Relaxed crystal structures

KLiMn2Si4O12 (C2/m), relaxed in r2SCAN+U:
{"group": "C2/m", "cell": {"a": 5.296, "b": 8.931, "c": 10.079, "beta": 97.8}, "sites": [["K", "2a", 0, 0, 0], ["Li", "2d", 0, 0.5, 0.5], ["Mn", "4h", 0, 0.1528, 0.5], ["Si", "8j", 0.0623, 0.3295, 0.2268], ["O", "4i", 0.11, 0, 0.397], ["O", "4i", 0.4521, 0, 0.8317], ["O", "8j", 0.1061, 0.3211, 0.386], ["O", "8j", 0.2042, 0.2497, 0.8396]]}

Mn4Mo3O13 (P-43m), relaxed in r2SCAN+U:
{"group": "P-43m", "cell": {"a": 8.577}, "sites": [["O", "1a", 0, 0, 0], ["Mn", "4e", 0.1434, 0.1434, 0.1434], ["Mo", "3d", 0.5, 0, 0], ["O", "12i", 0.1157, 0.1157, 0.3752]]}

LiMnRe3O12 (R3), relaxed in r2SCAN+U:
{"group": "R3", "cell": {"a": 5.832, "c": 33.94}, "sites": [["Mn", "3a", 0, 0, 0], ["Re", "3a", 0, 0, 0.3864], ["Re", "3a", 0, 0, 0.6149], ["Re", "3a", 0, 0, 0.1865], ["Li", "3a", 0, 0, 0.4993], ["O", "3a", 0, 0, 0.4365], ["O", "3a", 0, 0, 0.5648], ["O", "3a", 0, 0, 0.2372], ["O", "9b", 0.0569, 0.3029, 0.1693], ["O", "9b", 0.1254, 0.3465, 0.0363], ["O", "9b", 0.8683, 0.653, 0.9656]]}

LuMnMo2ReO12 (R3), relaxed in r2SCAN+U:
{"group": "R3", "cell": {"a": 6.048, "c": 33.571}, "sites": [["Lu", "3a", 0, 0, 0], ["Mo", "3a", 0, 0, 0.3875], ["Mo", "3a", 0, 0, 0.6129], ["Re", "3a", 0, 0, 0.1866], ["Mn", "3a", 0, 0, 0.4997], ["O", "3a", 0, 0, 0.44], ["O", "3a", 0, 0, 0.5603], ["O", "3a", 0, 0, 0.2372], ["O", "9b", 0.0316, 0.285, 0.1691], ["O", "9b", 0.1718, 0.3484, 0.037], ["O", "9b", 0.8282, 0.6508, 0.9638]]}

LiMnRe3O12 (P1), relaxed in r2SCAN+U:
{"group": "P1", "cell": {"a": 5.798, "b": 5.873, "c": 11.717, "alpha": 106.94, "beta": 86.26, "gamma": 119.83}, "sites": [["Mn", "1a", 0, 0, 0], ["Re", "1a", 0.3443, 0.7779, 0.1584], ["Re", "1a", 0.6548, 0.2246, 0.8471], ["Re", "1a", 0.1733, 0.368, 0.5596], ["Li", "1a", 0.4945, 0.9933, 0.4974], ["O", "1a", 0.4242, 0.8584, 0.3075], ["O", "1a", 0.5632, 0.139, 0.699], ["O", "1a", 0.1846, 0.457, 0.7137], ["O", "1a", 0.2279, 0.6419, 0.5124], ["O", "1a", 0.8631, 0.0889, 0.4983], ["O", "1a", 0.4162, 0.2824, 0.5122], ["O", "1a", 0.1393, 0.4241, 0.1002], ["O", "1a", 0.6347, 0.8857, 0.0867], ["O", "1a", 0.1776, 0.9427, 0.1386], ["O", "1a", 0.8528, 0.5786, 0.9076], ["O", "1a", 0.3699, 0.1189, 0.9229], ["O", "1a", 0.8217, 0.0601, 0.8673]]}

LiMnRe3O12 (P1), relaxed in r2SCAN+U:
{"group": "P1", "cell": {"a": 5.89, "b": 7.074, "c": 8.87, "alpha": 78.5, "beta": 90.44, "gamma": 90.01}, "sites": [["Mn", "1a", 0, 0, 0], ["Re", "1a", 0.5144, 0.9304, 0.2865], ["Re", "1a", 0.4869, 0.2167, 0.8026], ["Re", "1a", 0.995, 0.4761, 0.1316], ["Li", "1a", 0.4987, 0.4117, 0.3916], ["O", "1a", 0.2971, 0.9631, 0.1496], ["O", "1a", 0.7769, 0.9418, 0.1961], ["O", "1a", 0.4994, 0.1071, 0.3934], ["O", "1a", 0.4852, 0.7093, 0.4055], ["O", "1a", 0.9869, 0.2946, 0.0262], ["O", "1a", 0.003, 0.6991, 0.0066], ["O", "1a", 0.2306, 0.4488, 0.2489], ["O", "1a", 0.7585, 0.4617, 0.2453], ["O", "1a", 0.232, 0.0891, 0.8174], ["O", "1a", 0.7133, 0.057, 0.8524], ["O", "1a", 0.5191, 0.3443, 0.6177], ["O", "1a", 0.4827, 0.3741, 0.9256]]}

LiMnMo2ReO11 (P3), relaxed in r2SCAN+U:
{"group": "P3", "cell": {"a": 5.618, "c": 12.278}, "sites": [["Mn", "1a", 0, 0, 0], ["Re", "1b", "1/3", "2/3", 0.1525], ["Li", "1b", "1/3", "2/3", 0.4541], ["Mo", "1c", "2/3", "1/3", 0.5528], ["Mo", "1c", "2/3", "1/3", 0.8596], ["O", "1b", "1/3", "2/3", 0.2918], ["O", "1c", "2/3", "1/3", 0.7097], ["O", "3d", 0.4118, 0.3937, 0.5061], ["O", "3d", 0.0855, 0.3453, 0.1062], ["O", "3d", 0.9207, 0.6524, 0.9079]]}

LiMnRe3O12 (Pm), relaxed in PBE+U:
{"group": "Pm", "cell": {"a": 7.222, "b": 5.988, "c": 9.623, "beta": 105.87}, "sites": [["Li", "1a", 0, 0, 0], ["Mn", "1b", 0.3669, 0.5, 0.6239], ["Re", "1a", 0.1556, 0, 0.4015], ["Re", "1a", 0.4659, 0, 0.9004], ["Re", "1b", 0.91, 0.5, 0.752], ["O", "1a", 0.0812, 0, 0.2143], ["O", "1a", 0.3079, 0, 0.0068], ["O", "1a", 0.7001, 0, 0.0091], ["O", "1a", 0.9577, 0, 0.4676], ["O", "1b", 0.0705, 0.5, 0.6452], ["O", "1b", 0.6738, 0.5, 0.6405], ["O", "2c", 0.293, 0.2402, 0.4638], ["O", "2c", 0.4271, 0.2396, 0.7919], ["O", "2c", 0.948, 0.265, 0.8611]]}
